Relaxed structures: Pnma TiSi(110) on I4/mmm TiGa3(101)

2 cells of TiSi(110) on 4 of TiGa3(101), with [1-10] along [010]; the film is strained by +0.8% and −5.0% in the plane and +1.3% along its normal. The learned potential PET-MAD placed the film on the substrate, for up to three pairs of terminations. DFT then relaxed up to 6 Å on each side of the interface, with the rest of the substrate held and the rest of the film rigid, and the same atoms of each slab alone.

The interface (48 Ga, 32 Si and 48 Ti atoms), relaxed in r2SCAN+rVV10:
128
Lattice="-7.5015 0 0 0 -9.4821 0 0 0 40.32" pbc="T T F"
Ga -5.625 -5.803 7.317
Ga -1.874 -5.803 7.317
Ga -7.5 -1.062 7.317
Ga -3.75 -1.062 7.317
Ga -3.753 -7.407 7.96
Ga -0.002 -7.407 7.96
Ga -5.628 -2.666 7.96
Ga -1.877 -2.666 7.96
Ti -5.628 -9.227 8.851
Ti -1.877 -9.227 8.851
Ti -3.752 -4.486 8.851
Ti -0.001 -4.486 8.851
Ga -5.626 -6.494 9.826
Ga -1.876 -6.494 9.826
Ga -3.751 -1.753 9.826
Ga 0 -1.753 9.826
Ga -7.499 -8.487 10.605
Ga -3.749 -8.487 10.605
Ga -5.624 -3.746 10.605
Ga -1.873 -3.746 10.605
Ga -3.752 -5.711 11.473
Ga -0.001 -5.711 11.473
Ga -5.627 -0.97 11.473
Ga -1.876 -0.97 11.473
Ti -5.626 -7.708 12.328
Ti -1.875 -7.708 12.328
Ti -3.751 -2.967 12.328
Ti 0 -2.967 12.328
Ga -5.626 -4.967 13.189
Ga -1.875 -4.967 13.189
Ga -3.751 -0.226 13.189
Ga 0 -0.226 13.189
Ga -3.751 -6.966 14.05
Ga 0 -6.966 14.05
Ga -5.626 -2.225 14.05
Ga -1.875 -2.225 14.05
Ga -5.655 -8.966 14.917
Ga -1.877 -8.956 14.864
Ga -7.497 -4.208 14.913
Ga -3.725 -4.231 14.929
Ti -0.002 -1.481 15.726
Ti -5.621 -6.202 15.756
Ti -1.894 -6.213 15.778
Ti -3.724 -1.482 15.794
Ga -3.749 -8.238 16.56
Ga -0.069 -8.175 16.63
Ga -5.56 -3.495 16.624
Ga -1.872 -3.456 16.649
Ga -5.665 -0.817 17.441
Ga -1.832 -0.599 17.449
Ga -7.493 -5.395 17.457
Ga -3.778 -5.513 17.59
Ga -5.659 -7.449 18.139
Ga -7.352 -2.754 18.291
Ga -2.047 -7.479 18.372
Ga -3.702 -2.743 18.406
Ti -1.859 -4.687 19.246
Ti -3.929 -0.008 19.159
Ti -7.3 -9.333 19.293
Ti -5.613 -4.627 19.451
Ga -0.128 -6.559 19.83
Ga -1.544 -1.678 19.775
Ga -5.659 -1.972 20.376
Ga -5.152 -7.411 20.562
Ti -2.51 -7.877 21.007
Ti -3.069 -3.151 21.095
Si -3.636 -5.564 21.163
Si -0.388 -3.392 21.403
Si -3.501 -0.779 21.462
Si -0.139 -8.146 21.656
Ti -1.162 -5.634 22.176
Ti -1.054 -0.878 22.224
Ti -5.638 -4.315 22.508
Ti -5.557 -9.124 22.601
Si -6.399 -6.636 22.983
Si -6.433 -1.956 22.971
Si -3.085 -8.972 23.312
Si -3.191 -4.319 23.274
Ti -3.957 -6.714 23.699
Ti -3.961 -1.964 23.72
Ti -0.919 -7.963 24.141
Ti -0.978 -3.247 24.061
Si -1.796 -5.677 24.619
Si -1.778 -0.949 24.635
Si -5.981 -8.031 24.871
Si -6.013 -3.305 24.852
Ti -6.84 -5.598 25.345
Ti -6.815 -0.854 25.324
Ti -3.82 -9.069 25.765
Ti -3.837 -4.326 25.754
Si -4.65 -6.627 26.202
Si -4.656 -1.892 26.201
Si -1.358 -9.003 26.468
Si -1.366 -4.255 26.453
Ti -2.185 -6.704 26.928
Ti -2.185 -1.963 26.928
Ti -6.705 -7.949 27.361
Ti -6.705 -3.208 27.361
Si -0.01 -5.647 27.815
Si -0.01 -0.906 27.815
Si -4.249 -8.025 28.063
Si -4.249 -3.284 28.063
Ti -5.057 -5.579 28.507
Ti -5.057 -0.838 28.507
Ti -2.094 -9.073 28.957
Ti -2.094 -4.332 28.957
Si -2.901 -6.644 29.403
Si -2.901 -1.903 29.403
Si -7.146 -8.968 29.63
Si -7.146 -4.226 29.63
Ti -0.474 -6.688 30.126
Ti -0.474 -1.947 30.126
Ti -4.987 -7.928 30.531
Ti -4.987 -3.186 30.531
Si -5.802 -5.615 30.96
Si -5.802 -0.874 30.96
Si -2.577 -7.991 31.387
Si -2.577 -3.25 31.387
Ti -3.368 -5.572 31.634
Ti -3.368 -0.831 31.634
Ti -0.359 -9.072 32.034
Ti -0.359 -4.331 32.034
Si -1.246 -6.627 32.738
Si -1.246 -1.886 32.738
Si -5.344 -9.105 32.929
Si -5.344 -4.364 32.929
Ti -6.297 -6.751 33.075
Ti -6.297 -2.01 33.075

The strained slab of Pnma TiSi(110) alone (32 Si and 32 Ti atoms), relaxed in r2SCAN+rVV10:
64
Lattice="-7.5015 0 0 0 -9.4821 0 0 0 25.6" pbc="T T F"
Ti -2.637 -7.938 6.829
Ti -2.637 -3.197 6.829
Si -3.568 -5.581 6.967
Si -3.568 -0.84 6.967
Si -0.2 -8.092 7.184
Si -0.2 -3.351 7.184
Ti -1.099 -5.625 7.889
Ti -1.099 -0.884 7.889
Ti -5.563 -9.132 8.26
Ti -5.563 -4.391 8.26
Si -6.38 -6.702 8.527
Si -6.38 -1.96 8.527
Si -3.132 -9.072 8.956
Si -3.132 -4.331 8.956
Ti -3.954 -6.758 9.355
Ti -3.954 -2.017 9.355
Ti -0.957 -8.005 9.798
Ti -0.957 -3.264 9.798
Si -1.794 -5.71 10.301
Si -1.794 -0.969 10.301
Si -6.02 -8.045 10.512
Si -6.02 -3.304 10.512
Ti -6.843 -5.614 10.977
Ti -6.843 -0.873 10.977
Ti -3.85 -9.096 11.406
Ti -3.85 -4.355 11.406
Si -4.673 -6.655 11.854
Si -4.673 -1.913 11.854
Si -1.39 -9.029 12.133
Si -1.39 -4.288 12.133
Ti -2.212 -6.734 12.582
Ti -2.212 -1.993 12.582
Ti -6.733 -7.979 13.016
Ti -6.733 -3.238 13.016
Si -0.037 -5.678 13.469
Si -0.037 -0.937 13.469
Si -4.277 -8.056 13.718
Si -4.277 -3.315 13.718
Ti -5.084 -5.61 14.161
Ti -5.084 -0.869 14.161
Ti -2.122 -9.103 14.611
Ti -2.122 -4.362 14.611
Si -2.929 -6.675 15.057
Si -2.929 -1.934 15.057
Si -7.173 -8.998 15.285
Si -7.173 -4.257 15.285
Ti -0.501 -6.718 15.781
Ti -0.501 -1.977 15.781
Ti -5.014 -7.958 16.185
Ti -5.014 -3.217 16.185
Si -5.829 -5.645 16.614
Si -5.829 -0.904 16.614
Si -2.604 -8.021 17.042
Si -2.604 -3.28 17.042
Ti -3.395 -5.602 17.288
Ti -3.395 -0.861 17.288
Ti -0.387 -9.103 17.688
Ti -0.387 -4.362 17.688
Si -1.274 -6.657 18.393
Si -1.274 -1.916 18.393
Si -5.371 -9.136 18.584
Si -5.371 -4.395 18.584
Ti -6.325 -6.781 18.729
Ti -6.325 -2.04 18.729

The interface (48 Ga, 32 Si and 48 Ti atoms), relaxed in r2SCAN+rVV10:
128
Lattice="-7.5015 0 0 0 -9.4821 0 0 0 40.32" pbc="T T F"
Ga -5.625 -5.803 7.062
Ga -1.874 -5.803 7.062
Ga -7.5 -1.062 7.062
Ga -3.75 -1.062 7.062
Ga -3.753 -7.407 7.704
Ga -0.002 -7.407 7.704
Ga -5.628 -2.666 7.704
Ga -1.877 -2.666 7.704
Ti -5.628 -9.227 8.596
Ti -1.877 -9.227 8.596
Ti -3.752 -4.486 8.596
Ti -0.001 -4.486 8.596
Ga -5.626 -6.494 9.571
Ga -1.876 -6.494 9.571
Ga -3.751 -1.753 9.571
Ga 0 -1.753 9.571
Ga -7.499 -8.487 10.35
Ga -3.749 -8.487 10.35
Ga -5.624 -3.746 10.35
Ga -1.873 -3.746 10.35
Ga -3.752 -5.711 11.218
Ga -0.001 -5.711 11.218
Ga -5.627 -0.97 11.218
Ga -1.876 -0.97 11.218
Ti -5.626 -7.708 12.073
Ti -1.875 -7.708 12.073
Ti -3.751 -2.967 12.073
Ti 0 -2.967 12.073
Ga -5.626 -4.967 12.934
Ga -1.875 -4.967 12.934
Ga -3.751 -0.226 12.934
Ga 0 -0.226 12.934
Ga -3.751 -6.966 13.795
Ga 0 -6.966 13.795
Ga -5.626 -2.225 13.795
Ga -1.875 -2.225 13.795
Ga -5.621 -8.974 14.65
Ga -7.461 -4.25 14.647
Ga -3.766 -4.234 14.644
Ga -1.869 -8.964 14.718
Ti -5.591 -6.282 15.499
Ti -7.476 -1.485 15.519
Ti -3.745 -1.503 15.492
Ti -1.965 -6.238 15.568
Ga -1.879 -3.543 16.253
Ga -7.399 -8.309 16.447
Ga -3.808 -8.267 16.415
Ga -5.593 -3.548 16.402
Ga -7.459 -5.733 17.13
Ga -5.517 -0.772 17.275
Ga -1.884 -0.756 17.299
Ga -3.96 -5.521 17.476
Ga -0.028 -2.743 17.844
Ga -3.59 -2.734 17.958
Ga -1.952 -7.617 18.057
Ga -5.564 -7.548 18.444
Ti -1.696 -4.802 18.689
Ti -7.382 -0.179 18.947
Ti -3.679 -0.014 19.235
Ti -6.376 -4.773 19.253
Ga -5.363 -1.977 19.849
Ga -0.261 -7.13 19.963
Ga -3.938 -4.899 20.167
Si -0.296 -2.749 20.317
Ga -2.673 -2.317 20.334
Si -2.716 -7.079 20.455
Ti -1.329 -0.1 21.14
Ti -1.358 -4.896 21.286
Ti -5.906 -8.475 21.38
Ti -5.881 -3.743 21.779
Si -6.653 -6.049 21.861
Si -6.733 -1.27 21.921
Si -3.511 -8.524 22.086
Si -3.43 -3.693 22.318
Ti -4.276 -1.366 22.615
Ti -4.212 -6.126 22.675
Ti -1.294 -7.337 22.972
Ti -1.234 -2.595 23.038
Si -2.102 -0.306 23.535
Si -2.087 -5.071 23.642
Si -6.31 -7.428 23.761
Si -6.321 -2.634 23.891
Ti -7.113 -4.976 24.263
Ti -7.136 -0.219 24.277
Ti -4.125 -8.453 24.664
Ti -4.139 -3.721 24.755
Si -4.962 -6.034 25.147
Si -4.941 -1.255 25.157
Si -1.661 -8.367 25.378
Si -1.654 -3.621 25.416
Ti -2.501 -6.082 25.904
Ti -2.492 -1.328 25.876
Ti -7 -7.345 26.307
Ti -7 -2.604 26.307
Si -0.316 -5.044 26.762
Si -0.316 -0.303 26.762
Si -4.539 -7.408 27.026
Si -4.539 -2.667 27.026
Ti -5.345 -4.968 27.479
Ti -5.345 -0.227 27.479
Ti -2.377 -8.455 27.89
Ti -2.377 -3.714 27.89
Si -3.194 -6.005 28.353
Si -3.194 -1.264 28.353
Si -7.422 -8.365 28.591
Si -7.422 -3.624 28.591
Ti -0.75 -6.078 29.097
Ti -0.75 -1.337 29.097
Ti -5.259 -7.332 29.505
Ti -5.259 -2.59 29.505
Si -6.077 -5.015 29.913
Si -6.077 -0.274 29.913
Si -2.794 -7.407 30.204
Si -2.794 -2.666 30.204
Ti -3.636 -4.966 30.665
Ti -3.636 -0.225 30.665
Ti -0.661 -8.48 31.004
Ti -0.661 -3.739 31.004
Si -1.492 -6.066 31.706
Si -1.492 -1.324 31.706
Si -5.786 -8.461 31.923
Si -5.786 -3.72 31.923
Ti -6.504 -6.124 32.095
Ti -6.504 -1.383 32.095
Ti -3.635 -7.352 32.559
Ti -3.635 -2.611 32.559
Si -4.361 -5.003 33.231
Si -4.361 -0.262 33.231

The strained slab of Pnma TiSi(110) alone (32 Si and 32 Ti atoms), relaxed in r2SCAN+rVV10:
64
Lattice="-7.5015 0 0 0 -9.4821 0 0 0 25.92" pbc="T T F"
Si -0.615 -7.837 6.615
Si -0.615 -3.096 6.615
Ti -1.346 -5.419 7.274
Ti -1.347 -0.678 7.274
Ti -5.975 -8.934 7.724
Ti -5.975 -4.193 7.724
Si -6.688 -6.517 7.881
Si -6.688 -1.776 7.881
Si -3.486 -8.842 8.121
Si -3.486 -4.101 8.121
Ti -4.332 -6.521 8.826
Ti -4.332 -1.78 8.826
Ti -1.336 -7.764 9.152
Ti -1.336 -3.023 9.152
Si -2.19 -5.465 9.626
Si -2.19 -0.724 9.626
Si -6.392 -7.822 9.912
Si -6.392 -3.081 9.912
Ti -7.221 -5.401 10.324
Ti -7.221 -0.66 10.324
Ti -4.211 -8.879 10.748
Ti -4.211 -4.138 10.748
Si -5.054 -6.433 11.258
Si -5.054 -1.692 11.258
Si -1.751 -8.81 11.478
Si -1.751 -4.069 11.478
Ti -2.585 -6.514 11.939
Ti -2.585 -1.773 11.939
Ti -7.09 -7.788 12.377
Ti -7.09 -3.047 12.377
Si -0.406 -5.487 12.832
Si -0.406 -0.746 12.832
Si -4.628 -7.851 13.095
Si -4.628 -3.11 13.095
Ti -5.434 -5.411 13.549
Ti -5.434 -0.67 13.549
Ti -2.467 -8.898 13.96
Ti -2.467 -4.157 13.96
Si -3.284 -6.447 14.423
Si -3.284 -1.706 14.423
Si -0.01 -8.808 14.661
Si -0.01 -4.067 14.661
Ti -0.84 -6.521 15.167
Ti -0.84 -1.78 15.167
Ti -5.349 -7.774 15.575
Ti -5.349 -3.033 15.575
Si -6.167 -5.458 15.982
Si -6.167 -0.717 15.982
Si -2.884 -7.849 16.274
Si -2.884 -3.108 16.274
Ti -3.726 -5.409 16.735
Ti -3.726 -0.668 16.735
Ti -0.75 -8.923 17.074
Ti -0.75 -4.182 17.074
Si -1.581 -6.508 17.775
Si -1.581 -1.767 17.775
Si -5.875 -8.903 17.992
Si -5.875 -4.162 17.992
Ti -6.594 -6.567 18.165
Ti -6.594 -1.826 18.165
Ti -3.725 -7.795 18.629
Ti -3.725 -3.054 18.629
Si -4.451 -5.446 19.301
Si -4.451 -0.705 19.301

The interface (48 Ga, 32 Si and 48 Ti atoms), relaxed in r2SCAN+rVV10:
128
Lattice="-7.5015 0 0 0 -9.4821 0 0 0 40.32" pbc="T T F"
Ga -3.752 -8.822 7.04
Ga -0.001 -8.822 7.04
Ga -5.627 -4.082 7.04
Ga -1.877 -4.082 7.04
Ti -3.751 -5.942 7.874
Ti 0 -5.942 7.874
Ti -5.626 -1.201 7.874
Ti -1.876 -1.201 7.874
Ga -5.627 -7.876 8.577
Ga -1.876 -7.876 8.577
Ga -3.751 -3.135 8.577
Ga -0.001 -3.135 8.577
Ga -5.622 -5.164 9.57
Ga -1.871 -5.164 9.57
Ga -7.497 -0.423 9.57
Ga -3.747 -0.423 9.57
Ga -7.499 -7.202 10.385
Ga -3.748 -7.202 10.385
Ga -5.623 -2.461 10.385
Ga -1.873 -2.461 10.385
Ti -5.626 -9.196 11.29
Ti -1.875 -9.196 11.29
Ti -3.751 -4.455 11.29
Ti 0 -4.455 11.29
Ga -5.626 -6.45 12.127
Ga -1.875 -6.45 12.127
Ga -3.751 -1.71 12.127
Ga 0 -1.71 12.127
Ga -3.751 -8.45 12.988
Ga 0 -8.45 12.988
Ga -5.626 -3.709 12.988
Ga -1.875 -3.709 12.988
Ga -3.751 -5.709 13.849
Ga 0 -5.709 13.849
Ga -5.626 -0.968 13.849
Ga -1.875 -0.968 13.849
Ti -5.615 -7.694 14.716
Ti -1.891 -7.698 14.709
Ti -3.739 -2.966 14.726
Ti -0.001 -2.935 14.729
Ga -0.007 -0.235 15.535
Ga -5.594 -4.944 15.568
Ga -1.898 -4.948 15.58
Ga -3.743 -0.236 15.568
Ga -0.011 -6.908 16.387
Ga -3.747 -6.915 16.457
Ga -5.57 -2.262 16.478
Ga -1.923 -2.253 16.508
Ga -5.683 -9.007 17.222
Ga -1.848 -8.905 17.191
Ga -7.469 -4.209 17.267
Ga -3.708 -4.265 17.532
Ti -5.661 -6.152 18.09
Ti -7.466 -1.52 18.087
Ti -1.845 -6.233 18.216
Ti -3.782 -1.447 18.34
Ga -3.9 -8.264 18.825
Ga -7.361 -8.104 18.938
Ga -5.697 -3.454 19.121
Ga -1.681 -3.472 19.079
Ga -1.655 -0.286 19.651
Ga -7.401 -5.344 20.032
Ga -5.871 -1.017 20.257
Si -2.702 -6.944 20.563
Ga -5.232 -6.798 20.576
Si -3.095 -2.173 20.777
Ti -3.684 -4.559 20.88
Ti -3.672 -9.266 21.343
Ti -0.672 -8.021 21.634
Ti -0.631 -3.23 21.653
Si -1.531 -5.53 22.067
Si -5.62 -3.216 22.11
Si -1.455 -0.874 22.107
Si -5.8 -8.085 22.43
Ti -6.559 -5.626 22.799
Ti -6.514 -0.956 22.897
Ti -3.569 -6.925 23.121
Ti -3.528 -2.159 23.264
Si -4.358 -4.598 23.578
Si -4.364 -9.361 23.745
Si -1.097 -6.958 23.928
Si -1.066 -2.26 23.967
Ti -1.904 -9.272 24.404
Ti -1.911 -4.536 24.407
Ti -6.368 -3.271 24.76
Ti -6.413 -8.009 24.863
Si -7.232 -5.564 25.28
Si -7.237 -0.836 25.308
Si -3.933 -7.925 25.537
Si -3.94 -3.227 25.528
Ti -4.773 -5.638 25.987
Ti -4.76 -0.915 26.017
Ti -1.772 -6.913 26.433
Ti -1.772 -2.172 26.433
Si -2.59 -9.353 26.889
Si -2.59 -4.612 26.889
Si -6.812 -6.976 27.152
Si -6.812 -2.235 27.152
Ti -0.116 -9.277 27.605
Ti -0.116 -4.536 27.605
Ti -4.651 -8.023 28.016
Ti -4.651 -3.282 28.016
Si -5.468 -5.572 28.479
Si -5.468 -0.831 28.479
Si -2.194 -7.933 28.717
Si -2.194 -3.192 28.717
Ti -3.024 -5.646 29.223
Ti -3.024 -0.905 29.223
Ti -0.031 -6.899 29.631
Ti -0.031 -2.158 29.631
Si -0.849 -9.324 30.039
Si -0.849 -4.583 30.039
Si -5.068 -6.974 30.33
Si -5.068 -2.233 30.33
Ti -5.91 -9.275 30.791
Ti -5.91 -4.534 30.791
Ti -2.934 -8.048 31.13
Ti -2.934 -3.307 31.13
Si -3.765 -5.633 31.831
Si -3.765 -0.892 31.831
Si -0.558 -8.028 32.049
Si -0.558 -3.287 32.049
Ti -1.276 -5.692 32.221
Ti -1.276 -0.951 32.221
Ti -5.909 -6.92 32.685
Ti -5.909 -2.179 32.685
Si -6.634 -9.312 33.357
Si -6.634 -4.571 33.357
